Relaxed point defects in TiCa2O4 (Pbca)

Each is one defect in a periodic cell, named by the atoms that it adds and removes. Nearby atoms may have rearranged, and its site needn't be the most stable one. Unless it was free, the lattice is the bulk crystal's, which may come from another functional.

Ca in place of one Ti atom (Ca33O64Ti15, charge -1, atomic moments summing to 0.9 μB), loosely relaxed in r2SCAN:
112
Lattice="-10.8347 0 0 0 0 11.883 -5.4174 10.7805 0" pbc="T T T"
Ti -5.416 0.001 -0.001
Ca 0 0 0.002
Ti -8.11 2.733 0.044
Ti -5.415 5.402 0.002
Ti -13.514 8.08 0.097
O -4.342 1.602 0.191
O -9.218 4.312 0.186
O -3.862 4.312 0.217
O -9.752 6.936 0.184
O -4.276 6.982 0.209
O -9.267 9.653 0.202
O -9.618 1.734 0.395
O -14.473 9.618 0.359
Ca -5.567 8.187 1.75
Ca -2.772 0.235 1.751
Ca -7.988 0.272 1.781
Ca -10.974 2.913 1.801
Ca -5.392 2.927 1.773
Ca -13.454 5.494 1.768
Ca -8.054 5.518 1.777
Ca -10.813 8.25 1.768
O -2.48 2.647 1.941
O -7.915 7.971 1.933
O -7.703 2.717 1.992
O -11.103 5.26 1.962
O -5.694 5.391 1.963
O -13.129 7.87 1.988
O -11.082 10.706 1.961
O -5.959 10.542 2.164
O -10.534 2.61 4.017
O -5.106 2.636 4.018
O -8.436 5.295 4.012
O -3.008 5.277 4.009
O -10.512 7.991 4.005
O -5.113 7.993 3.985
O -13.804 10.728 3.993
O -8.477 10.734 4.01
Ca -10.727 0.15 4.239
Ca -5.393 0.202 4.183
Ca -2.777 2.843 4.185
Ca -8.175 2.869 4.182
Ca -5.34 5.545 4.174
Ca -10.772 5.554 4.171
Ca -13.599 8.253 4.151
Ca -8.183 8.272 4.159
O -1.545 1.536 5.745
O -6.967 1.56 5.721
O -11.975 4.251 5.728
O -6.558 4.261 5.72
O -12.405 6.95 5.694
O -6.985 6.951 5.701
O -11.982 9.634 5.705
O -6.595 9.624 5.692
Ti -2.728 0.002 5.93
Ti -13.542 5.391 5.942
Ti -8.126 5.391 5.94
Ti -10.833 8.073 5.924
Ti -5.423 8.075 5.926
Ti -8.105 -0.001 5.953
Ti -10.829 2.706 5.956
Ti -5.418 2.709 5.958
O -14.706 9.246 6.136
O -4.269 1.149 6.177
O -9.656 1.157 6.19
O -9.267 3.83 6.181
O -3.846 3.833 6.188
O -9.694 6.52 6.162
O -4.276 6.53 6.155
O -9.283 9.222 6.162
Ca -5.523 10.632 7.642
Ca -8.068 2.511 7.723
Ca -2.652 2.529 7.731
Ca -10.908 5.235 7.709
Ca -5.482 5.23 7.711
Ca -13.474 7.938 7.697
Ca -8.077 7.911 7.7
Ca -10.858 10.581 7.7
O -7.775 0.047 7.873
O -2.446 0.055 7.89
O -11.138 2.787 7.898
O -5.739 2.792 7.877
O -13.241 5.504 7.873
O -7.817 5.485 7.871
O -11.146 8.148 7.864
O -5.718 8.171 7.864
O -10.297 0.232 9.72
O -5.167 0.076 9.921
O -8.34 2.809 9.95
O -3.121 2.913 9.893
O -10.557 5.393 9.919
O -5.148 5.523 9.92
O -13.769 8.136 9.941
O -8.549 8.066 9.89
Ca -5.436 2.532 10.115
Ca -10.688 2.588 10.134
Ca -8.198 5.262 10.106
Ca -2.797 5.288 10.113
Ca -10.861 7.855 10.108
Ca -5.274 7.873 10.08
Ca -13.482 10.548 10.132
Ca -8.261 10.51 10.101
O -1.776 1.165 11.521
O -6.633 9.047 11.488
O -6.984 1.13 11.68
O -11.975 3.8 11.673
O -6.501 3.847 11.697
O -12.39 6.47 11.665
O -7.035 6.469 11.697
O -11.908 9.179 11.692
Ti -2.736 2.701 11.786
Ti -8.142 8.048 11.837
Ti -10.837 5.381 11.879

Ti in place of one O atom (Ca32O63Ti17, charge +4), loosely relaxed in r2SCAN:
112
Lattice="-10.8347 0 0 0 0 11.883 -5.4174 10.7805 0" pbc="T T T"
O -9.75 1.579 0.005
O -6.571 3.824 0.009
Ti -5.406 5.338 0.034
O -6.878 6.522 0.039
O -9.277 4.27 0.082
Ti -8.124 8.077 0.093
O -14.745 9.668 0.082
O -9.632 6.939 0.198
O -4.209 6.936 0.231
O -9.302 9.636 0.184
O -4.319 1.641 0.251
O -3.727 4.354 0.528
Ca -6.034 2.245 1.715
Ca -13.219 6.003 1.702
Ca -10.875 8.336 1.731
Ca -5.457 8.334 1.729
Ca -2.654 0.151 1.76
Ca -10.866 2.757 1.777
Ca -8.296 5.52 1.763
Ca -13.592 10.754 1.775
O -0.221 0.032 1.899
O -8.231 2.531 1.947
O -10.987 5.386 1.936
O -13.262 8.246 1.922
O -2.461 2.607 2.049
O -7.844 8.063 1.982
O -11.15 10.718 1.952
Ti -3.93 3.825 2.495
O -3.261 5.072 3.594
O -4.884 2.76 3.655
O -2.815 0.016 4.035
O -8.333 5.245 3.987
O -10.5 8.123 3.96
O -5.19 8.087 3.986
O -13.911 10.743 4.037
O -10.74 2.577 4.064
Ca -5.261 0.015 4.199
Ca -10.842 0.104 4.2
Ca -8.36 2.745 4.197
Ca -10.723 5.437 4.193
Ca -5.554 5.666 4.232
Ca -13.658 8.348 4.191
Ca -8.132 8.254 4.196
Ca -2.494 2.533 4.408
O -12.398 6.868 5.55
O -6.86 1.547 5.585
O -12.042 4.232 5.709
O -6.955 6.903 5.728
O -12.041 9.582 5.737
O -6.522 4.223 5.757
Ti -10.854 8.044 5.846
O -6.614 9.553 5.841
Ti -8.087 0.049 5.94
Ti -8.115 5.389 5.924
O -1.429 1.416 6.021
Ti -5.394 2.718 6.049
O -4.23 6.51 6.002
Ti -5.392 8.093 5.971
Ti -8.133 10.715 6.026
O -4.201 1.19 6.056
Ti -10.825 2.706 6.056
O -3.8 3.814 6.131
O -9.309 3.876 6.127
Ti -13.526 5.373 6.103
O -9.655 6.545 6.06
O -9.33 9.253 6.108
O -9.581 1.251 6.232
O -14.748 9.293 6.196
Ca -8.035 2.62 7.673
Ca -10.822 5.326 7.706
Ca -5.527 5.415 7.716
Ca -8.078 7.926 7.685
Ca -13.413 8.078 7.682
Ca -10.829 10.594 7.696
Ca -5.521 10.691 7.655
Ca -2.689 2.497 7.796
O -11.075 8.077 7.842
O -7.742 0.109 7.866
O -5.652 2.725 7.861
O -11.176 2.918 7.934
O -7.874 5.436 7.88
O -13.259 5.559 7.894
O -5.674 7.939 7.886
O -7.966 10.775 7.944
O -10.677 0.03 9.869
O -5.055 0.162 9.928
O -8.314 2.757 9.897
O -10.538 5.481 9.922
O -13.91 8.144 9.877
O -3.108 2.951 10.004
O -5.158 5.286 10.022
O -8.274 8.02 9.967
Ca -8.279 0.017 10.071
Ca -5.475 2.61 10.136
Ca -10.762 2.686 10.102
Ca -8.167 5.399 10.14
Ca -10.705 7.908 10.104
Ca -5.431 8.01 10.134
Ca -8.119 10.517 10.142
Ca -2.79 5.344 10.16
O -12.005 9.294 11.535
O -12.314 6.655 11.617
O -6.996 1.169 11.705
O -1.618 1.201 11.659
O -11.998 3.882 11.709
Ti -13.585 8.184 11.723
O -6.616 9.278 11.711
Ti -0.055 0.049 11.821
Ti -8.218 2.707 11.823
Ti -2.764 2.711 11.823
Ti -10.846 5.385 11.833
Ti -10.838 10.769 11.765

Ti in place of one O atom (Ca32O63Ti17, charge +6), loosely relaxed in r2SCAN:
112
Lattice="-10.8347 0 0 0 0 11.883 -5.4174 10.7805 0" pbc="T T T"
Ti -10.892 5.437 0.026
O -9.378 4.231 0.1
Ti -8.131 8.099 0.087
O -14.781 9.649 0.066
O -6.577 3.901 0.162
O -9.636 6.915 0.151
O -9.334 9.611 0.194
O -4.296 1.651 0.265
O -4.245 6.888 0.29
O -3.984 4.333 0.8
Ca -6.016 2.212 1.707
Ca -8.377 5.547 1.75
Ca -13.259 6.068 1.724
Ca -10.89 8.328 1.731
Ca -5.441 8.4 1.742
Ca -2.624 0.11 1.759
Ca -10.819 2.671 1.787
Ca -13.617 10.756 1.778
O -0.189 0.096 1.867
O -8.252 2.479 1.925
O -13.289 8.294 1.91
O -11.168 10.729 1.927
O -10.982 5.464 1.965
O -7.859 8.009 1.972
O -2.368 2.489 2.168
Ti -3.68 3.677 2.497
O -5.006 3.003 3.548
O -3.129 5.005 3.587
O -8.24 5.169 3.947
O -10.518 8.248 3.948
O -5.15 7.957 3.957
O -13.897 10.755 4.038
O -8.222 10.772 4.016
O -10.719 2.613 4.079
Ca -10.829 0.153 4.207
Ca -8.341 2.704 4.206
Ca -10.737 5.295 4.22
Ca -8.142 8.201 4.198
Ca -13.637 8.363 4.194
Ca -10.687 10.69 4.203
Ca -5.433 5.511 4.343
Ca -2.508 2.493 4.562
O -12.368 6.818 5.487
O -6.814 1.505 5.58
O -6.904 6.843 5.722
O -12.066 4.165 5.768
Ti -10.86 8.018 5.823
O -12.071 9.535 5.779
O -6.625 9.513 5.786
O -6.546 4.179 5.877
Ti -8.107 5.381 5.89
O -9.627 6.551 5.938
Ti -5.374 8.091 5.929
Ti -8.074 0.047 5.95
O -4.153 1.221 5.965
O -1.369 1.362 6.036
O -4.203 6.507 6.031
Ti -8.128 10.676 5.995
Ti -10.797 2.694 6.103
Ti -5.389 2.685 6.118
O -3.836 3.839 6.148
O -9.323 3.895 6.119
Ti -13.5 5.378 6.114
O -9.35 9.259 6.108
O -9.538 1.264 6.242
O -14.764 9.305 6.163
Ca -5.521 10.679 7.628
Ca -8.034 2.66 7.675
Ca -10.778 5.371 7.679
Ca -5.58 5.503 7.702
Ca -8.085 7.932 7.66
Ca -13.405 8.114 7.668
Ca -10.814 10.617 7.692
Ca -2.661 2.483 7.815
O -11.042 7.995 7.826
O -2.569 0.001 7.923
O -7.75 0.085 7.884
O -5.631 2.576 7.902
O -7.953 5.483 7.877
O -13.195 5.604 7.875
O -5.683 7.949 7.856
O -11.137 2.883 7.975
O -5.04 0.159 9.939
O -8.217 2.894 9.915
O -10.663 5.419 9.941
O -13.915 8.028 9.894
O -16.112 10.63 9.855
O -3.174 3.078 10.003
O -5.158 5.324 9.981
O -8.274 8.031 9.962
Ca -8.273 0.055 10.076
Ca -10.721 2.922 10.132
Ca -8.274 5.447 10.125
Ca -13.511 5.465 10.078
Ca -10.715 7.927 10.091
Ca -5.435 8.164 10.082
Ca -8.137 10.47 10.108
Ca -5.536 2.589 10.155
O -12.051 9.331 11.503
O -1.632 1.241 11.556
O -6.971 1.217 11.683
Ti -2.76 2.687 11.719
Ti -5.428 5.423 11.743
O -12.319 6.699 11.668
Ti -13.577 8.214 11.731
Ti -0.046 0.074 11.76
O -9.734 1.574 11.76
Ti -8.208 2.743 11.841
O -12.152 3.954 11.819
O -6.662 9.317 11.769
Ti -10.834 10.775 11.768
O -6.906 6.512 11.874

Ti in place of one O atom (Ca32O63Ti17, charge +5, atomic moments summing to 0.5 μB), loosely relaxed in r2SCAN:
112
Lattice="-10.8347 0 0 0 0 11.883 -5.4174 10.7805 0" pbc="T T T"
O -6.889 6.511 0.018
O -6.545 3.84 0.063
O -9.296 4.265 0.077
Ti -8.127 8.08 0.089
O -14.76 9.664 0.067
O -9.637 6.935 0.188
O -9.308 9.629 0.187
O -4.312 1.648 0.272
O -4.221 6.921 0.254
O -3.807 4.343 0.608
Ca -6.041 2.208 1.729
Ca -13.221 6.011 1.715
Ca -10.879 8.334 1.733
Ca -5.452 8.368 1.733
Ca -2.648 0.141 1.763
Ca -10.856 2.752 1.79
Ca -8.335 5.535 1.758
Ca -13.607 10.747 1.778
O -0.214 0.046 1.887
O -8.235 2.538 1.949
O -10.984 5.386 1.941
O -13.275 8.254 1.916
O -11.157 10.707 1.947
O -7.835 8.048 1.975
O -2.43 2.597 2.096
Ti -3.865 3.749 2.477
O -4.89 2.755 3.63
O -3.271 5.038 3.569
O -2.809 0.019 4.034
O -8.308 5.239 3.974
O -10.501 8.129 3.953
O -5.181 8.051 3.974
O -13.905 10.754 4.036
O -10.735 2.576 4.072
Ca -5.256 0 4.203
Ca -10.838 0.121 4.203
Ca -8.355 2.735 4.207
Ca -10.72 5.417 4.201
Ca -8.13 8.236 4.196
Ca -13.652 8.357 4.193
Ca -5.52 5.641 4.267
Ca -2.5 2.519 4.468
O -12.393 6.858 5.536
O -6.848 1.541 5.594
O -12.047 4.221 5.718
O -6.939 6.889 5.734
O -12.044 9.575 5.74
O -6.525 4.211 5.765
Ti -10.853 8.04 5.837
O -6.614 9.543 5.826
Ti -8.081 0.051 5.944
Ti -8.112 5.388 5.916
O -1.413 1.401 6.039
O -9.644 6.548 6.037
O -4.219 6.512 6.008
Ti -5.385 8.096 5.965
Ti -8.128 10.703 6.021
O -4.186 1.198 6.052
Ti -10.816 2.705 6.065
Ti -5.393 2.71 6.073
O -3.807 3.821 6.129
O -9.311 3.882 6.12
Ti -13.517 5.375 6.114
O -9.334 9.254 6.098
O -9.569 1.257 6.237
O -14.749 9.298 6.184
Ca -5.52 10.695 7.647
Ca -8.036 2.632 7.674
Ca -10.809 5.334 7.695
Ca -5.542 5.432 7.694
Ca -8.081 7.931 7.676
Ca -13.41 8.089 7.676
Ca -10.821 10.586 7.694
Ca -2.686 2.492 7.799
O -11.067 8.065 7.835
O -7.738 0.102 7.87
O -5.649 2.721 7.876
O -11.168 2.92 7.943
O -7.888 5.438 7.877
O -13.24 5.568 7.895
O -5.672 7.947 7.879
O -7.971 10.762 7.941
O -10.677 0.026 9.867
O -5.055 0.165 9.937
O -8.275 2.785 9.912
O -10.578 5.47 9.927
O -13.906 8.106 9.884
O -3.15 2.996 10.002
O -5.16 5.331 10.003
O -8.28 8.019 9.967
Ca -8.271 0.022 10.068
Ca -5.519 2.575 10.145
Ca -10.739 2.733 10.105
Ca -8.209 5.415 10.128
Ca -2.735 5.385 10.132
Ca -10.712 7.912 10.096
Ca -5.426 8.064 10.116
Ca -8.126 10.493 10.131
O -12.016 9.3 11.529
O -1.637 1.214 11.636
O -12.315 6.668 11.639
O -6.992 1.176 11.708
O -12.047 3.902 11.721
Ti -13.583 8.189 11.729
O -6.626 9.29 11.714
Ti -0.053 0.056 11.805
Ti -8.22 2.713 11.839
Ti -2.768 2.7 11.772
Ti -10.856 5.395 11.848
Ti -5.41 5.366 11.815
Ti -10.839 10.761 11.772
O -9.749 1.587 11.878

Ti in place of one Ca atom (Ca31O64Ti17, charge +2), relaxed in r2SCAN:
112
Lattice="-10.8347 0 0 0 0 11.883 -5.4174 10.7805 0" pbc="T T T"
Ti -8.131 2.688 0.031
Ti -10.839 5.387 0.008
Ti -8.128 8.11 0.006
Ti -2.701 2.651 0.051
O -4.235 6.913 0.141
Ti -10.838 10.773 0.08
O -4.269 1.534 0.215
O -3.873 4.2 0.217
O -9.65 6.935 0.165
O -14.721 9.643 0.237
O -9.708 1.519 0.264
O -9.298 4.23 0.256
O -9.261 9.656 0.26
Ca -13.502 5.543 1.747
Ca -5.449 8.139 1.73
Ca -2.483 0.04 1.839
Ca -8.126 0.152 1.755
Ca -5.494 2.83 1.759
Ca -10.896 2.856 1.771
Ca -8.037 5.561 1.762
Ca -10.918 8.162 1.759
O -11.144 5.424 1.921
O -13.266 7.945 1.901
O -7.852 2.602 1.974
O -2.405 2.584 1.961
O -5.659 5.403 1.967
O -7.818 8.014 1.959
O -11.21 10.685 1.957
O -5.599 10.632 2.579
O -13.949 10.404 3.942
O -5.152 2.721 3.984
O -10.557 3.031 3.968
O -8.388 5.408 4.019
O -2.97 5.397 4.023
O -10.658 8.01 4.028
O -4.976 8.297 3.982
O -8.54 10.621 3.982
Ca -5.388 0.105 4.161
Ca -2.804 2.892 4.151
Ca -8.189 2.963 4.166
Ca -10.781 5.465 4.184
Ca -5.337 5.452 4.219
Ca -13.453 8.07 4.168
Ca -8.269 8.147 4.167
Ti -15.806 10.202 4.201
O -7.043 1.541 5.607
O -6.409 9.764 5.571
O -9.83 0.973 5.698
O -1.637 1.615 5.67
O -6.95 7 5.718
Ti -2.696 0.01 5.825
Ti -10.848 2.623 5.778
O -12.035 4.218 5.818
O -6.599 4.234 5.767
O -12.365 6.91 5.849
O -12.002 9.652 5.774
Ti -5.429 2.658 5.914
Ti -13.519 5.36 5.99
Ti -8.128 5.384 5.977
Ti -10.809 8.074 5.987
Ti -13.511 10.764 6.009
O -4.295 1.126 6.069
O -3.907 3.85 6.144
Ti -5.426 8.055 6.126
O -9.234 9.199 6.131
O -9.278 3.835 6.164
O -9.678 6.538 6.199
O -4.294 6.553 6.19
O -14.69 9.229 6.24
Ca -0.091 0.02 7.621
Ca -2.602 2.537 7.676
Ca -8.053 2.644 7.737
Ca -10.88 5.147 7.687
Ca -5.446 5.128 7.722
Ca -13.434 7.888 7.737
Ca -10.814 10.666 7.71
O -2.451 0.073 7.824
O -7.919 0.237 7.842
O -11.001 2.576 7.814
Ca -8.146 7.939 7.753
O -5.71 2.688 7.869
O -13.291 5.422 7.927
O -7.802 5.471 7.904
O -11.096 8.238 7.919
O -5.811 8.256 7.91
O -10.486 0.098 9.872
O -5.197 0.072 9.95
O -10.529 5.346 9.92
O -5.137 5.407 9.939
O -13.869 8.243 9.918
O -2.937 2.662 9.951
O -8.402 2.787 9.974
O -8.383 8.236 9.973
Ca -5.35 2.528 10.142
Ca -10.744 2.68 10.097
Ca -2.773 5.17 10.148
Ca -10.758 7.946 10.134
Ca -5.38 7.892 10.125
Ca -13.459 10.621 10.095
Ca -8.268 10.726 10.112
Ca -8.178 5.239 10.153
Ti -10.766 -0.001 11.642
O -12.371 6.549 11.583
O -6.979 1.152 11.706
O -12.008 3.845 11.711
O -6.587 3.849 11.729
O -6.938 6.564 11.668
O -11.984 9.221 11.673
O -1.508 1.097 11.767
O -6.516 9.264 11.774
Ti -5.41 5.374 11.881
Ti -13.531 8.075 11.853
